Relaxed structures: Si/Si0.3125Ge0.6875 on Si0.6875Ge0.3125(001)

Each layer is strained to the substrate's lattice, and an alloy is one quasirandom cell.

Bulk Si0.3125Ge0.6875, strained in its (001) plane (22 Ge and 10 Si atoms), relaxed in r2SCAN+rVV10:
32
Lattice="7.7782 0 0 0 7.7782 0 0 0 11.2592" pbc="T T T"
Si 0.029 0.024 0.693
Si 0.006 3.864 0.672
Ge 3.886 3.919 0.664
Ge 3.859 7.748 0.688
Si 1.923 0.001 2.08
Ge 5.856 0.005 2.073
Ge 1.919 3.888 2.084
Ge 5.862 3.884 2.077
Ge 1.963 1.914 3.507
Ge 5.814 1.941 3.53
Ge 5.85 5.837 3.506
Ge 1.929 5.863 3.483
Si 3.884 1.94 4.92
Ge 3.88 5.837 4.913
Ge 0.009 5.865 4.948
Ge 0.003 1.915 4.955
Ge 3.884 0.026 6.334
Ge 3.879 3.861 6.329
Ge 0.008 3.897 6.352
Si 0.004 7.771 6.358
Ge 5.859 7.755 7.75
Ge 1.918 0.003 7.774
Ge 1.944 3.886 7.797
Ge 5.832 3.912 7.774
Si 1.91 1.94 9.174
Ge 5.871 1.936 9.18
Si 1.961 5.838 9.168
Si 5.817 5.843 9.173
Ge 3.86 1.936 10.533
Si 3.885 5.844 10.513
Si 0.03 1.94 10.582
Ge 0.004 5.837 10.561

A superlattice of the two layers (34 Ge and 62 Si atoms), relaxed in r2SCAN:
96
Lattice="7.7782 0 0 0 7.7782 0 0 0 33.0273" pbc="T T T"
Si 0 0.004 0.712
Si 3.889 0.023 0.673
Si 0.006 3.886 0.701
Si 3.884 3.866 0.666
Si 1.954 0.004 2.031
Si 5.824 0.004 2.03
Si 1.952 3.885 2.027
Si 5.826 3.885 2.017
Si 1.948 1.946 3.374
Si 5.831 1.947 3.371
Si 1.95 5.833 3.366
Si 5.829 5.831 3.363
Si 0 1.945 4.711
Si 3.89 1.945 4.716
Si 0 5.833 4.705
Si 3.89 5.833 4.713
Si 3.89 -0.001 6.055
Si 0 3.891 6.052
Si 3.889 3.89 6.056
Si 0 7.777 6.052
Si 1.944 0 7.396
Si 5.834 0 7.396
Si 1.944 3.889 7.396
Si 5.834 3.889 7.396
Si 1.945 1.945 8.74
Si 5.833 1.945 8.738
Si 1.946 5.833 8.74
Si 5.833 5.834 8.739
Si -0.001 1.945 10.08
Si 3.89 1.945 10.084
Si -0.001 5.833 10.079
Si 3.89 5.833 10.084
Si 0 -0.001 11.419
Si 3.89 0 11.427
Si 3.891 3.889 11.429
Si 7.776 3.89 11.421
Si 1.94 -0.001 12.763
Si 5.839 -0.001 12.765
Si 1.94 3.89 12.763
Si 5.839 3.89 12.774
Si 1.937 1.945 14.101
Si 5.841 1.939 14.111
Si 1.932 5.833 14.105
Si 5.846 5.839 14.115
Si 3.885 1.942 15.425
Si 3.885 5.837 15.425
Si 0.005 1.94 15.464
Si 0.005 5.837 15.478
Si 0.024 0.009 16.826
Ge 3.861 0 16.816
Si 0.001 3.88 16.804
Ge 3.889 3.889 16.803
Si 1.921 0.009 18.211
Ge 5.856 0.007 18.214
Ge 1.915 3.881 18.219
Ge 5.863 3.882 18.222
Ge 1.959 1.913 19.648
Ge 5.846 5.838 19.646
Ge 1.93 5.865 19.613
Ge 5.816 1.94 19.673
Ge 0.003 1.914 21.099
Si 3.882 1.94 21.059
Ge 3.878 5.837 21.053
Ge 0.01 5.865 21.085
Ge 3.882 0.027 22.475
Ge 0.009 3.898 22.494
Ge 3.878 3.861 22.469
Si 0.005 7.77 22.499
Ge 1.917 0.003 23.917
Ge 1.944 3.886 23.941
Ge 5.831 3.913 23.916
Ge 5.859 7.754 23.891
Si 1.909 1.939 25.316
Ge 5.873 1.935 25.322
Si 1.961 5.839 25.31
Si 5.817 5.844 25.315
Si 0.032 1.939 26.726
Ge 3.86 1.935 26.674
Ge 0.005 5.838 26.702
Si 3.885 5.845 26.651
Si 0.03 0.023 28.095
Si 0.007 3.865 28.07
Ge 3.886 3.921 28.059
Ge 3.858 7.747 28.089
Si 1.923 0 29.483
Ge 5.858 0.006 29.474
Ge 1.921 3.889 29.481
Ge 5.86 3.883 29.472
Ge 1.969 1.918 30.905
Ge 5.808 1.944 30.927
Ge 5.849 5.833 30.904
Ge 1.93 5.86 30.89
Ge 0.005 1.94 32.344
Si 3.884 1.94 32.332
Ge 3.887 5.837 32.326
Ge 0.004 5.839 32.358
